Relaxed crystal structures

La5SiTe4 (I4/m), relaxed in r2SCAN+rVV10:
{"group": "I4/m", "cell": {"a": 10.171, "c": 6.416}, "sites": [["La", "2a", 0, 0, 0], ["La", "8h", 0.2199, 0.4039, 0], ["Si", "2b", 0, 0, 0.5], ["Te", "8h", 0.0937, 0.6961, 0]]}

LaRuSi (P4/nmm), relaxed in r2SCAN+rVV10:
{"group": "P4/nmm", "origin": 2, "cell": {"a": 4.237, "c": 7.103}, "sites": [["La", "2c", 0.25, 0.25, 0.3163], ["Ru", "2a", 0.75, 0.25, 0], ["Si", "2c", 0.25, 0.25, 0.8349]]}

La2Ni2Si (Immm), relaxed in r2SCAN+rVV10:
{"group": "Immm", "cell": {"a": 4.136, "b": 5.31, "c": 8.939}, "sites": [["La", "4i", 0, 0, 0.3079], ["Ni", "4g", 0, 0.2422, 0], ["Si", "2b", 0, 0.5, 0.5]]}

LaRhSi (P213), relaxed in r2SCAN+rVV10:
{"group": "P2_13", "cell": {"a": 6.371}, "sites": [["La", "4a", 0.1119, 0.1119, 0.1119], ["Rh", "4a", 0.8277, 0.8277, 0.8277], ["Si", "4a", 0.4098, 0.4098, 0.4098]]}

LaCuSi (P63/mmc), relaxed in r2SCAN+rVV10:
{"group": "P6_3/mmc", "cell": {"a": 4.208, "c": 8.329}, "sites": [["La", "2a", 0, 0, 0], ["Cu", "2c", "1/3", "2/3", 0.25], ["Si", "2d", "1/3", "2/3", 0.75]]}

La2NiSi (Amm2), relaxed in r2SCAN+rVV10:
{"group": "Amm2", "cell": {"a": 4.207, "b": 4.603, "c": 9.843}, "sites": [["La", "2a", 0, 0, 0], ["La", "2b", 0.5, 0, 0.3065], ["Ni", "2a", 0, 0, 0.7094], ["Si", "2b", 0.5, 0, 0.6125]]}

La2NiSi (Pmc21), relaxed in r2SCAN+rVV10:
{"group": "Pmc2_1", "cell": {"a": 4.209, "b": 5.445, "c": 8.315}, "sites": [["La", "2a", 0, 0.815, 0.179], ["La", "2b", 0.5, 0.6992, 0.8322], ["Si", "2a", 0, 0.3176, 0.0277], ["Ni", "2b", 0.5, 0.1684, 0.9719]]}
